Relaxed structures from a DFT study of N on Si's site at the coherent twin boundary on (111) in Si (Fd-3m)

They can include metastable forms, forms that only their symmetry keeps from distorting, and reference structures, such as a clean host or a free molecule. Many lattices were held, and may come from another functional. Learned potentials proposed many of the starting structures, and made any amorphous part.

A periodic cell with the fault and a point defect at one site (1 N and 287 Si atoms, charge +1), relaxed in r2SCAN:
288
Lattice="11.54 -6.6626 0 0 13.3252 0 0 0 37.7229" pbc="T T T"
Si 5.783 -3.335 0.009
Si 9.618 -3.329 -0.003
Si 3.85 0.002 -0.004
Si 1.927 3.334 -0.003
Si 5.762 3.327 0.01
Si 9.619 3.332 -0.003
Si 0.003 6.676 0.01
Si 7.695 6.665 -0.003
Si 1.926 9.995 -0.003
Si 0.002 0.002 2.341
Si 7.695 0.001 2.348
Si 3.848 6.664 2.348
Si 5.79 -3.341 2.374
Si 9.619 -3.327 2.355
Si 3.85 -0.001 2.354
Si 1.924 3.336 2.354
Si 5.753 3.322 2.374
Si 9.615 3.332 2.354
Si 0.001 6.686 2.374
Si 7.693 6.662 2.354
Si 1.927 9.995 2.355
Si 1.924 -1.108 3.125
Si 5.776 -1.113 3.138
Si 9.619 -1.103 3.138
Si 0.002 2.222 3.125
Si 7.689 2.22 3.138
Si 5.767 5.55 3.138
Si 1.924 5.56 3.138
Si 9.619 5.554 3.125
Si 3.854 8.882 3.138
Si 7.72 -4.456 3.175
Si 3.822 2.207 3.174
Si 0.001 8.915 3.175
Si 1.925 -1.111 5.477
Si 5.775 -1.117 5.492
Si 9.619 -1.102 5.492
Si 0 2.223 5.477
Si 7.684 2.22 5.492
Si 5.764 5.546 5.492
Si 1.919 5.561 5.492
Si 9.615 5.552 5.477
Si 3.855 8.882 5.492
Si 7.731 -4.464 5.552
Si 3.809 2.2 5.551
Si -0.001 8.928 5.552
Si 9.687 -5.592 6.338
Si 3.847 -2.222 6.267
Si 7.705 -2.226 6.28
Si 1.853 1.07 6.337
Si 5.758 1.102 6.28
Si 9.615 1.124 6.281
Si -0.001 4.444 6.267
Si 3.833 4.437 6.28
Si 7.691 4.441 6.267
Si 1.924 7.787 6.281
Si 5.781 7.766 6.281
Si 0 11.186 6.338
Si 7.735 -2.267 8.625
Si 11.537 -2.2 8.615
Si 5.707 1.094 8.624
Si 9.63 1.17 8.625
Si 3.8 4.396 8.624
Si 7.673 4.43 8.614
Si 1.904 7.833 8.625
Si 5.828 7.756 8.625
Si 3.863 11.093 8.615
Si 1.653 0.955 8.723
Si 11.538 4.751 8.725
Si 9.883 7.617 8.724
Si 9.692 -3.404 9.421
Si 3.743 -0.032 9.42
Si 7.691 -0.001 9.412
Si 11.537 0.022 9.414
Si 1.843 3.258 9.42
Si 5.748 3.32 9.414
Si 9.639 3.433 9.42
Si 7.792 6.631 9.42
Si 3.844 6.662 9.412
N 11.538 6.662 9.391
Si 5.787 9.982 9.414
Si 1.897 10.096 9.421
Si 11.537 6.661 11.443
Si 9.62 -3.323 11.78
Si 3.85 -0.012 11.779
Si 7.691 -0.002 11.777
Si 11.537 0.001 11.782
Si 1.914 3.341 11.779
Si 5.765 3.329 11.782
Si 9.601 3.33 11.779
Si 3.844 6.662 11.777
Si 7.684 6.65 11.779
Si 1.933 9.993 11.78
Si 5.769 9.992 11.782
Si 1.89 1.092 12.456
Si 11.536 4.476 12.458
Si 9.644 7.753 12.457
Si 7.69 -2.22 12.564
Si 11.537 -2.218 12.577
Si 5.77 1.108 12.563
Si 9.612 1.107 12.563
Si 3.844 4.443 12.563
Si 7.686 4.438 12.577
Si 1.922 7.77 12.564
Si 5.765 7.771 12.563
Si 3.848 11.101 12.577
Si 1.883 1.088 14.848
Si 11.537 4.483 14.849
Si 9.651 7.75 14.849
Si 7.696 -2.223 14.912
Si 11.537 -2.219 14.924
Si 5.764 1.105 14.912
Si 9.612 1.114 14.912
Si 3.838 4.44 14.912
Si 7.686 4.438 14.923
Si 1.923 7.777 14.913
Si 5.771 7.767 14.912
Si 3.847 11.101 14.924
Si 11.537 -4.448 15.682
Si 5.771 -1.115 15.701
Si 9.614 -1.107 15.701
Si 3.819 2.205 15.655
Si 7.686 2.217 15.701
Si 11.537 2.248 15.656
Si 5.763 5.548 15.701
Si 1.92 5.556 15.701
Si 9.616 5.552 15.682
Si 3.848 8.88 15.701
Si 7.715 8.868 15.656
Si 1.917 12.215 15.681
Si 11.538 -4.448 18.043
Si 3.829 2.211 18.024
Si 11.538 2.238 18.025
Si 9.618 5.553 18.043
Si 7.707 8.874 18.025
Si 1.917 12.216 18.043
Si 5.77 -1.113 18.054
Si 9.615 -1.109 18.054
Si 7.689 2.218 18.054
Si 5.765 5.55 18.054
Si 1.921 5.554 18.054
Si 3.847 8.881 18.054
Si 9.617 -3.334 18.829
Si 3.842 -0.003 18.829
Si 7.691 -0.001 18.842
Si 11.538 0.012 18.823
Si 1.918 3.328 18.829
Si 5.756 3.323 18.823
Si 9.614 3.333 18.829
Si 3.844 6.662 18.842
Si 7.693 6.66 18.829
Si 11.538 6.661 18.836
Si 1.921 9.996 18.829
Si 5.78 9.986 18.823
Si 5.776 -3.336 21.184
Si 9.617 -3.333 21.188
Si 3.844 -0.001 21.188
Si 7.692 -0.001 21.197
Si 11.539 0.008 21.184
Si 1.921 3.329 21.188
Si 5.761 3.326 21.184
Si 9.616 3.332 21.188
Si 3.845 6.662 21.197
Si 7.694 6.661 21.188
Si 11.539 6.662 21.194
Si 1.922 9.995 21.188
Si 7.694 -2.223 21.978
Si 11.539 -2.217 21.97
Si 1.922 1.11 21.978
Si 5.766 1.109 21.978
Si 9.616 1.112 21.978
Si 3.843 4.439 21.978
Si 7.688 4.439 21.97
Si 11.539 4.441 21.978
Si 1.922 7.775 21.978
Si 5.771 7.771 21.978
Si 9.616 7.772 21.978
Si 3.849 11.101 21.97
Si 9.617 -5.552 24.336
Si 3.848 -2.222 24.331
Si 7.694 -2.222 24.336
Si 1.924 1.11 24.336
Si 5.769 1.11 24.336
Si 9.617 1.112 24.336
Si 0 4.443 24.33
Si 3.846 4.441 24.336
Si 7.692 4.441 24.331
Si 1.923 7.774 24.336
Si 5.771 7.773 24.336
Si 0 11.104 24.336
Si 7.694 -4.442 25.123
Si 1.925 -1.111 25.119
Si 5.77 -1.111 25.12
Si 9.617 -1.11 25.12
Si 0 2.222 25.12
Si 3.846 2.22 25.123
Si 7.692 2.221 25.12
Si 1.923 5.553 25.12
Si 5.77 5.551 25.12
Si 9.616 5.551 25.119
Si 0 8.884 25.123
Si 3.847 8.883 25.12
Si 7.695 -4.441 27.479
Si 1.925 -1.11 27.477
Si 5.772 -1.11 27.477
Si 9.618 -1.11 27.477
Si 0.001 2.222 27.477
Si 3.848 2.221 27.479
Si 7.694 2.222 27.477
Si 1.925 5.553 27.477
Si 5.772 5.552 27.477
Si 9.618 5.553 27.477
Si 0.001 8.884 27.479
Si 3.848 8.884 27.477
Si 5.771 -3.331 28.267
Si 9.618 -3.33 28.267
Si 0.001 0 28.267
Si 3.848 0 28.267
Si 7.695 0.001 28.267
Si 1.924 3.332 28.267
Si 5.771 3.332 28.267
Si 9.618 3.332 28.267
Si 0.001 6.663 28.267
Si 3.848 6.663 28.267
Si 7.695 6.663 28.267
Si 1.925 9.995 28.267
Si 5.772 -3.33 30.643
Si 9.619 -3.33 30.644
Si 0.002 0.001 30.647
Si 3.849 0.001 30.644
Si 7.696 0.001 30.644
Si 1.925 3.333 30.644
Si 5.772 3.333 30.644
Si 9.619 3.333 30.644
Si 0.002 6.664 30.643
Si 3.849 6.664 30.644
Si 7.696 6.664 30.644
Si 1.926 9.995 30.644
Si 7.696 -4.44 31.432
Si 1.927 -1.109 31.435
Si 5.772 -1.109 31.434
Si 9.62 -1.109 31.433
Si 0.003 2.223 31.435
Si 3.849 2.222 31.432
Si 7.696 2.223 31.434
Si 1.926 5.554 31.434
Si 5.773 5.553 31.434
Si 9.618 5.553 31.435
Si 0.003 8.885 31.432
Si 3.849 8.885 31.433
Si 7.696 -4.44 33.787
Si 1.928 -1.11 33.792
Si 5.773 -1.109 33.79
Si 9.62 -1.109 33.79
Si 0.003 2.225 33.792
Si 3.85 2.223 33.787
Si 7.696 2.223 33.79
Si 1.926 5.554 33.79
Si 5.773 5.554 33.79
Si 9.617 5.553 33.793
Si 0.003 8.885 33.787
Si 3.85 8.886 33.79
Si 9.619 -5.549 34.574
Si 3.852 -2.221 34.582
Si 7.696 -2.219 34.574
Si 1.927 1.113 34.574
Si 5.773 1.113 34.574
Si 9.62 1.113 34.574
Si 0.003 4.447 34.582
Si 3.85 4.443 34.574
Si 7.693 4.442 34.582
Si 1.926 7.775 34.574
Si 5.773 7.775 34.574
Si 0.003 11.105 34.574
Si 9.618 -5.549 36.931
Si 3.855 -2.223 36.944
Si 7.697 -2.22 36.932
Si 1.928 1.113 36.931
Si 5.772 1.112 36.932
Si 9.619 1.113 36.932
Si 3.848 4.443 36.932
Si 7.69 4.44 36.944
Si 0.002 4.45 36.944
Si 1.926 7.776 36.932
Si 5.773 7.775 36.932
Si 0.003 11.105 36.931
Si 0.003 0.002 37.709
Si 7.696 0.002 37.715
Si 3.849 6.665 37.715

A periodic cell with the fault and a point defect at one site (1 N and 287 Si atoms, charge +1), relaxed in r2SCAN:
288
Lattice="11.54 -6.6626 0 0 13.3252 0 0 0 37.7229" pbc="T T T"
Si 9.632 -3.34 0.023
Si 0.005 0.002 0
Si 3.843 0.002 0
Si 1.924 3.327 0
Si 5.755 3.322 0.023
Si 1.924 10.011 0.023
Si 5.773 -3.331 2.348
Si 7.695 -0.002 2.348
Si 9.614 3.331 2.348
Si 0.002 6.665 2.348
Si 3.846 6.665 2.347
Si 7.692 6.66 2.348
Si 9.641 -3.345 2.393
Si 0.004 0.002 2.36
Si 3.843 0.002 2.36
Si 1.924 3.327 2.36
Si 5.747 3.318 2.392
Si 1.924 10.021 2.392
Si 5.77 -1.11 3.129
Si 9.62 -1.11 3.135
Si 7.693 2.218 3.135
Si 11.538 2.224 3.135
Si 1.924 5.551 3.129
Si 5.767 5.553 3.135
Si 9.617 5.552 3.13
Si 3.849 8.886 3.135
Si 7.695 8.88 3.135
Si 1.923 -1.066 3.193
Si 0.039 2.198 3.193
Si 3.809 2.198 3.193
Si 7.688 -4.438 5.486
Si 5.764 -1.107 5.48
Si 9.611 -1.107 5.486
Si 7.699 2.224 5.486
Si 1.923 5.545 5.48
Si 5.776 5.556 5.486
Si 9.622 5.555 5.481
Si 0 8.876 5.486
Si 3.847 8.876 5.486
Si 1.923 -1.069 5.583
Si 0.036 2.2 5.583
Si 3.811 2.201 5.584
Si 9.613 -5.549 6.264
Si 7.685 -2.216 6.261
Si 11.535 -2.219 6.263
Si 5.774 1.114 6.264
Si 9.617 1.11 6.275
Si 3.852 4.444 6.264
Si 7.701 4.446 6.261
Si 1.924 7.764 6.26
Si 5.77 7.773 6.275
Si 0.001 11.099 6.264
Si 3.845 11.099 6.263
Si 1.924 1.11 6.598
Si 9.716 -5.526 8.601
Si 7.672 -2.21 8.606
Si 3.774 -2.148 8.601
N 1.921 1.109 8.623
Si 5.669 1.136 8.601
Si 9.615 1.11 8.622
Si 0.026 4.343 8.601
Si 3.819 4.343 8.601
Si 7.713 4.453 8.606
Si 1.922 7.75 8.606
Si 5.77 7.773 8.622
Si 0.072 11.177 8.601
Si 0.27 0.155 9.298
Si 3.575 0.155 9.297
Si 1.923 3.022 9.298
Si 5.727 -3.282 9.406
Si 9.598 -3.321 9.397
Si 7.628 0.012 9.406
Si 5.788 3.342 9.397
Si 9.658 3.38 9.406
Si 0.021 6.602 9.406
Si 3.825 6.602 9.406
Si 7.757 6.675 9.406
Si 1.923 9.973 9.397
Si 0.061 0.036 11.704
Si 3.784 0.036 11.703
Si 1.923 3.261 11.705
Si 5.76 -3.321 11.771
Si 9.606 -3.325 11.765
Si 7.679 0.003 11.771
Si 5.78 3.338 11.765
Si 9.626 3.341 11.771
Si 3.842 6.65 11.771
Si 0.003 6.65 11.771
Si 7.706 6.666 11.771
Si 1.923 9.982 11.764
Si 9.643 -5.551 12.523
Si 3.832 -2.198 12.522
Si 5.742 1.111 12.522
Si 9.616 1.11 12.547
Si 0.012 4.419 12.523
Si 3.833 4.419 12.523
Si 5.769 7.773 12.547
Si 0.014 11.127 12.523
Si 7.685 -2.216 12.56
Si 1.923 1.111 12.623
Si 7.701 4.447 12.56
Si 1.922 7.764 12.56
Si 9.633 -5.557 14.889
Si 3.843 -2.203 14.888
Si 7.693 -2.221 14.91
Si 5.753 1.105 14.888
Si 9.616 1.111 14.901
Si 0.013 4.431 14.889
Si 3.833 4.431 14.889
Si 7.692 4.442 14.91
Si 1.923 7.774 14.91
Si 5.769 7.774 14.901
Si 0.003 11.122 14.889
Si 1.923 1.111 14.963
Si 7.701 -4.447 15.678
Si 11.535 -4.438 15.707
Si 5.768 -1.109 15.689
Si 9.625 -1.114 15.678
Si 3.851 2.224 15.707
Si 7.684 2.215 15.678
Si 11.538 2.232 15.678
Si 5.76 5.549 15.678
Si 1.923 5.551 15.689
Si 9.618 5.554 15.689
Si 3.847 8.895 15.678
Si 1.923 12.209 15.707
Si 7.698 -4.445 18.04
Si 5.769 -1.109 18.047
Si 9.622 -1.112 18.04
Si 7.688 2.218 18.04
Si 1.923 5.552 18.047
Si 5.765 5.55 18.04
Si 9.617 5.553 18.047
Si -0.001 8.89 18.04
Si 3.847 8.89 18.04
Si 11.537 -4.439 18.061
Si 3.849 2.223 18.061
Si 1.923 12.212 18.061
Si 11.539 -6.663 18.84
Si 5.773 -3.332 18.828
Si 9.613 -3.329 18.838
Si 3.848 0 18.84
Si 7.696 -0.002 18.828
Si 1.923 3.333 18.84
Si 5.772 3.333 18.838
Si 9.613 3.33 18.828
Si 0 6.667 18.828
Si 3.846 6.667 18.828
Si 7.69 6.661 18.828
Si 1.923 9.991 18.838
Si 5.772 -3.332 21.189
Si 9.615 -3.33 21.196
Si -0.001 0 21.197
Si 3.847 0 21.197
Si 7.695 0 21.189
Si 1.923 3.333 21.197
Si 5.772 3.333 21.196
Si 9.615 3.331 21.189
Si 0 6.665 21.189
Si 3.847 6.665 21.189
Si 7.692 6.662 21.189
Si 1.924 9.992 21.196
Si 9.614 -5.552 21.979
Si 3.848 -2.222 21.979
Si 7.692 -2.219 21.98
Si 1.923 1.111 21.982
Si 5.772 1.111 21.979
Si 9.617 1.111 21.977
Si -0.001 4.444 21.979
Si 3.848 4.444 21.979
Si 7.695 4.443 21.98
Si 11.539 4.44 21.979
Si 1.924 7.772 21.98
Si 5.77 7.774 21.977
Si 9.615 -5.552 24.338
Si 3.847 -2.222 24.338
Si 7.693 -2.22 24.339
Si 1.924 1.111 24.34
Si 5.771 1.11 24.338
Si 9.616 1.111 24.337
Si 0 4.443 24.338
Si 3.847 4.443 24.338
Si 7.694 4.443 24.339
Si 1.923 7.772 24.339
Si 5.77 7.773 24.337
Si -0.001 11.103 24.338
Si 7.692 -4.441 25.124
Si 1.923 -1.111 25.124
Si 5.77 -1.11 25.125
Si 9.616 -1.11 25.124
Si -0.001 2.221 25.124
Si 3.847 2.221 25.124
Si 7.694 2.221 25.124
Si 1.923 5.552 25.125
Si 5.77 5.553 25.124
Si 9.617 5.553 25.125
Si 0 8.883 25.124
Si 3.847 8.883 25.124
Si 7.693 -4.442 27.481
Si 1.923 -1.111 27.481
Si 5.77 -1.111 27.481
Si 9.617 -1.11 27.481
Si 0 2.221 27.481
Si 3.847 2.221 27.481
Si 7.694 2.221 27.481
Si 1.923 5.552 27.481
Si 5.77 5.552 27.481
Si 9.617 5.552 27.481
Si 0 8.883 27.481
Si 3.847 8.883 27.481
Si 5.77 -3.332 28.271
Si 9.616 -3.331 28.269
Si -0.001 -0.001 28.271
Si 3.847 -0.001 28.271
Si 7.693 0 28.271
Si 1.923 3.331 28.271
Si 5.77 3.331 28.269
Si 9.616 3.331 28.271
Si 0 6.662 28.271
Si 3.846 6.662 28.271
Si 7.693 6.662 28.271
Si 1.923 9.993 28.269
Si 5.77 -3.332 30.648
Si 9.617 -3.332 30.646
Si 3.848 -0.001 30.649
Si 7.693 -0.001 30.648
Si 1.923 3.332 30.649
Si 5.77 3.331 30.646
Si 9.616 3.331 30.648
Si 0 6.662 30.648
Si 3.846 6.662 30.648
Si 7.693 6.662 30.648
Si 11.539 6.662 30.649
Si 1.923 9.993 30.646
Si 7.694 -4.442 31.436
Si 1.923 -1.111 31.435
Si 5.772 -1.112 31.441
Si 9.617 -1.111 31.436
Si 0 2.221 31.435
Si 3.847 2.221 31.435
Si 7.693 2.221 31.436
Si 1.923 5.554 31.441
Si 5.77 5.551 31.436
Si 9.615 5.551 31.441
Si 0.001 8.884 31.436
Si 3.847 8.884 31.436
Si 7.695 -4.443 33.792
Si 1.924 -1.111 33.791
Si 5.774 -1.113 33.8
Si 9.618 -1.112 33.793
Si 0 2.221 33.791
Si 3.847 2.221 33.791
Si 7.692 2.22 33.793
Si 1.923 5.556 33.8
Si 5.769 5.551 33.792
Si 9.614 5.55 33.8
Si 0 8.885 33.792
Si 3.847 8.885 33.792
Si 9.618 -5.552 34.58
Si 3.846 -2.22 34.58
Si 7.7 -2.225 34.585
Si 1.924 1.11 34.574
Si 5.769 1.11 34.58
Si 9.617 1.11 34.575
Si 0.001 4.44 34.58
Si 3.847 4.44 34.58
Si 7.688 4.438 34.585
Si 1.924 7.78 34.585
Si 5.771 7.773 34.575
Si 0.002 11.105 34.58
Si 9.62 -5.553 36.939
Si 3.847 -2.219 36.939
Si 7.705 -2.228 36.947
Si 1.924 1.111 36.931
Si 5.768 1.109 36.939
Si 9.617 1.11 36.931
Si 0.002 4.44 36.939
Si 3.845 4.44 36.939
Si 7.682 4.435 36.947
Si 1.924 7.786 36.947
Si 5.771 7.773 36.931
Si 0.001 11.107 36.939
Si 5.773 -3.332 37.717
Si 7.695 -0.001 37.717
Si 9.615 3.331 37.717
Si 0.001 6.664 37.717
Si 3.847 6.664 37.716
Si 7.693 6.661 37.717

A periodic cell with the fault and a point defect at one site (1 N and 287 Si atoms, charge +1), relaxed in r2SCAN:
288
Lattice="11.54 -6.6626 0 0 13.3252 0 0 0 37.7229" pbc="T T T"
Si 5.777 -3.333 -0.003
Si 9.644 -3.346 0.036
Si 7.698 -0.004 -0.003
Si 5.744 3.316 0.036
Si 9.612 3.33 -0.003
Si 0.003 6.669 -0.003
Si 3.846 6.669 -0.003
Si 7.69 6.659 -0.003
Si 1.924 10.025 0.036
Si 3.848 -0.001 2.338
Si 1.923 3.333 2.338
Si 11.537 6.661 2.338
Si 9.654 -3.353 2.413
Si 5.778 -3.332 2.351
Si 7.697 -0.008 2.351
Si 5.732 3.309 2.413
Si 9.608 3.331 2.351
Si 0.003 6.67 2.351
Si 3.842 6.67 2.351
Si 7.688 6.655 2.351
Si 1.923 10.037 2.413
Si 5.77 -1.111 3.131
Si 9.628 -1.115 3.139
Si 7.684 2.212 3.139
Si 11.537 2.233 3.139
Si 5.758 5.548 3.139
Si 1.923 5.552 3.131
Si 9.615 5.551 3.131
Si 3.848 8.895 3.139
Si 7.702 8.875 3.139
Si 1.923 -1.028 3.2
Si 0.071 2.179 3.2
Si 3.775 2.179 3.2
Si 7.747 -4.457 5.484
Si 9.655 -1.154 5.484
Si 5.781 -1.119 5.482
Si 7.635 2.205 5.484
Si 5.727 5.509 5.484
Si 9.601 5.543 5.482
Si 1.921 5.566 5.482
Si 0.014 8.938 5.484
Si 3.828 8.938 5.484
Si 1.921 -0.807 5.59
Si 0.262 2.067 5.59
Si 3.581 2.067 5.59
Si 9.71 -5.578 6.28
Si 7.708 -2.232 6.269
Si 3.817 -2.127 6.28
N 1.922 1.11 6.27
Si 5.672 1.085 6.28
Si 9.615 1.109 6.272
Si 0.067 4.369 6.28
Si 3.776 4.369 6.28
Si 7.675 4.431 6.269
Si 1.921 7.791 6.269
Si 5.768 7.772 6.272
Si 0.025 11.198 6.28
Si 1.92 1.108 8.289
Si 7.696 -2.226 8.615
Si 11.538 -2.216 8.617
Si 5.773 1.105 8.617
Si 9.614 1.108 8.618
Si 3.844 4.447 8.617
Si 7.685 4.437 8.616
Si 11.531 4.437 8.617
Si 1.921 7.778 8.615
Si 5.767 7.771 8.618
Si 9.608 7.768 8.617
Si 3.85 11.1 8.617
Si 0.032 0.018 9.301
Si 3.809 0.018 9.301
Si 1.921 3.289 9.301
Si 5.774 -3.333 9.404
Si 9.618 -3.335 9.4
Si 7.695 -0.008 9.404
Si 5.763 3.327 9.4
Si 9.607 3.329 9.404
Si 0.001 6.667 9.404
Si 3.841 6.667 9.404
Si 7.687 6.655 9.404
Si 1.921 9.997 9.4
Si 0.03 0.017 11.711
Si 3.811 0.017 11.711
Si 1.921 3.291 11.711
Si 9.612 -3.332 11.77
Si 7.688 -0.001 11.774
Si 11.539 -0.005 11.773
Si 5.77 3.331 11.769
Si 9.616 3.331 11.774
Si 3.843 6.658 11.774
Si 7.694 6.661 11.774
Si 1.921 9.989 11.77
Si 5.766 9.994 11.773
Si 9.631 -5.559 12.532
Si 3.84 -2.206 12.532
Si 5.75 1.104 12.532
Si 0.01 4.427 12.532
Si 3.831 4.427 12.532
Si 0.002 11.12 12.532
Si 7.689 -2.222 12.561
Si 1.92 1.108 12.561
Si 9.614 1.108 12.561
Si 7.692 4.441 12.561
Si 1.921 7.769 12.561
Si 5.767 7.771 12.561
Si 3.845 -2.211 14.895
Si 7.693 -2.223 14.913
Si 1.921 1.109 14.916
Si 5.758 1.103 14.895
Si 9.615 1.109 14.912
Si 0.008 4.435 14.895
Si 3.835 4.435 14.895
Si 7.69 4.439 14.912
Si 11.538 4.452 14.895
Si 1.921 7.773 14.912
Si 5.768 7.772 14.912
Si 9.625 7.766 14.895
Si 11.538 -4.443 15.694
Si 5.768 -1.112 15.693
Si 9.622 -1.116 15.687
Si 3.845 2.219 15.693
Si 7.685 2.215 15.686
Si 11.538 2.228 15.687
Si 5.761 5.547 15.686
Si 1.921 5.55 15.693
Si 9.615 5.551 15.693
Si 3.845 8.89 15.687
Si 7.698 8.877 15.687
Si 1.921 12.213 15.693
Si 9.62 -1.114 18.047
Si 7.689 2.217 18.046
Si 5.765 5.549 18.046
Si -0.001 8.887 18.047
Si 3.846 8.887 18.046
Si 7.697 8.88 18.047
Si 5.769 -1.111 18.05
Si -0.001 2.22 18.052
Si 3.846 2.22 18.052
Si 1.923 5.551 18.05
Si 9.616 5.551 18.051
Si 1.923 12.214 18.052
Si 5.772 -3.333 18.833
Si 9.617 -3.333 18.838
Si -0.001 -0.001 18.837
Si 3.846 -0.001 18.837
Si 7.695 -0.003 18.833
Si 1.923 3.33 18.837
Si 5.769 3.33 18.837
Si 9.613 3.329 18.833
Si 0 6.664 18.833
Si 3.845 6.664 18.833
Si 7.691 6.66 18.834
Si 1.923 9.994 18.838
Si 5.772 -3.332 21.193
Si 9.617 -3.332 21.196
Si 0.001 0 21.195
Si 3.847 0 21.196
Si 7.695 -0.001 21.193
Si 1.924 3.331 21.196
Si 5.771 3.331 21.195
Si 9.616 3.331 21.193
Si 0.001 6.664 21.193
Si 3.847 6.664 21.193
Si 7.693 6.662 21.193
Si 1.924 9.994 21.196
Si 9.617 -5.553 21.981
Si 3.848 -2.222 21.981
Si 7.694 -2.221 21.981
Si 1.924 1.11 21.982
Si 5.771 1.11 21.981
Si 9.618 1.11 21.98
Si 0.001 4.442 21.981
Si 3.847 4.442 21.981
Si 7.694 4.441 21.982
Si 1.924 7.773 21.982
Si 5.771 7.773 21.981
Si 0 11.104 21.981
Si 9.618 -5.552 24.34
Si 3.849 -2.22 24.34
Si 7.695 -2.22 24.34
Si 1.925 1.111 24.341
Si 5.772 1.111 24.34
Si 9.619 1.111 24.339
Si 0.002 4.443 24.34
Si 3.849 4.443 24.34
Si 7.696 4.443 24.34
Si 1.926 7.774 24.34
Si 5.772 7.774 24.339
Si 0.002 11.105 24.34
Si 7.695 -4.441 25.126
Si 1.925 -1.11 25.126
Si 5.772 -1.11 25.126
Si 9.619 -1.109 25.126
Si 0.002 2.221 25.126
Si 3.849 2.222 25.126
Si 7.696 2.221 25.126
Si 1.925 5.553 25.126
Si 5.772 5.553 25.126
Si 9.619 5.553 25.126
Si 0.002 8.884 25.126
Si 3.849 8.884 25.126
Si 7.695 -4.44 27.482
Si 1.926 -1.109 27.483
Si 5.772 -1.109 27.482
Si 9.619 -1.108 27.482
Si 0.003 2.222 27.483
Si 3.849 2.222 27.483
Si 7.696 2.222 27.482
Si 1.926 5.554 27.482
Si 5.772 5.554 27.482
Si 9.619 5.554 27.482
Si 0.002 8.884 27.482
Si 3.849 8.885 27.482
Si 5.772 -3.33 28.272
Si 9.618 -3.33 28.27
Si 0.001 0.001 28.274
Si 3.85 0.001 28.274
Si 7.695 0.001 28.272
Si 1.925 3.334 28.274
Si 5.772 3.333 28.27
Si 9.619 3.333 28.272
Si 0.002 6.664 28.272
Si 3.849 6.664 28.272
Si 7.696 6.664 28.272
Si 1.925 9.995 28.27
Si 5.772 -3.33 30.649
Si 9.618 -3.33 30.646
Si 7.695 0.001 30.649
Si 5.772 3.333 30.646
Si 9.619 3.333 30.649
Si 0.002 6.664 30.649
Si 3.848 6.664 30.649
Si 7.696 6.664 30.649
Si 1.925 9.995 30.646
Si 0 0 30.652
Si 3.851 0 30.652
Si 1.925 3.335 30.652
Si 7.696 -4.44 31.437
Si 1.926 -1.11 31.436
Si 5.775 -1.111 31.445
Si 9.619 -1.109 31.437
Si 0.001 2.223 31.436
Si 3.85 2.223 31.436
Si 7.695 2.223 31.437
Si 1.925 5.557 31.445
Si 5.772 5.553 31.437
Si 9.616 5.552 31.445
Si 0.003 8.885 31.437
Si 3.848 8.885 31.437
Si 7.696 -4.441 33.792
Si 1.925 -1.111 33.791
Si 5.778 -1.113 33.805
Si 9.619 -1.11 33.793
Si 0.001 2.222 33.791
Si 3.85 2.223 33.791
Si 7.694 2.222 33.792
Si 9.613 5.55 33.805
Si 1.925 5.56 33.805
Si 5.771 5.552 33.792
Si 0.002 8.885 33.792
Si 3.848 8.885 33.793
Si 9.618 -5.55 34.58
Si 3.848 -2.221 34.58
Si 7.706 -2.226 34.592
Si 1.925 1.111 34.569
Si 5.773 1.112 34.579
Si 9.618 1.112 34.576
Si 0.001 4.443 34.58
Si 3.849 4.443 34.58
Si 7.685 4.437 34.592
Si 1.925 7.786 34.592
Si 5.772 7.774 34.576
Si 0.002 11.104 34.58
Si 3.85 -2.221 36.937
Si 1.924 1.111 36.924
Si 5.772 1.109 36.937
Si 9.618 1.111 36.932
Si 0.002 4.445 36.938
Si 3.847 4.444 36.937
Si 11.539 4.441 36.937
Si 5.771 7.773 36.932
Si 9.616 7.772 36.937
Si 7.714 -2.231 36.957
Si 7.675 4.431 36.957
Si 1.924 7.795 36.957
Si 0.002 0.001 37.708
Si 3.847 0.001 37.708
Si 1.924 3.331 37.708
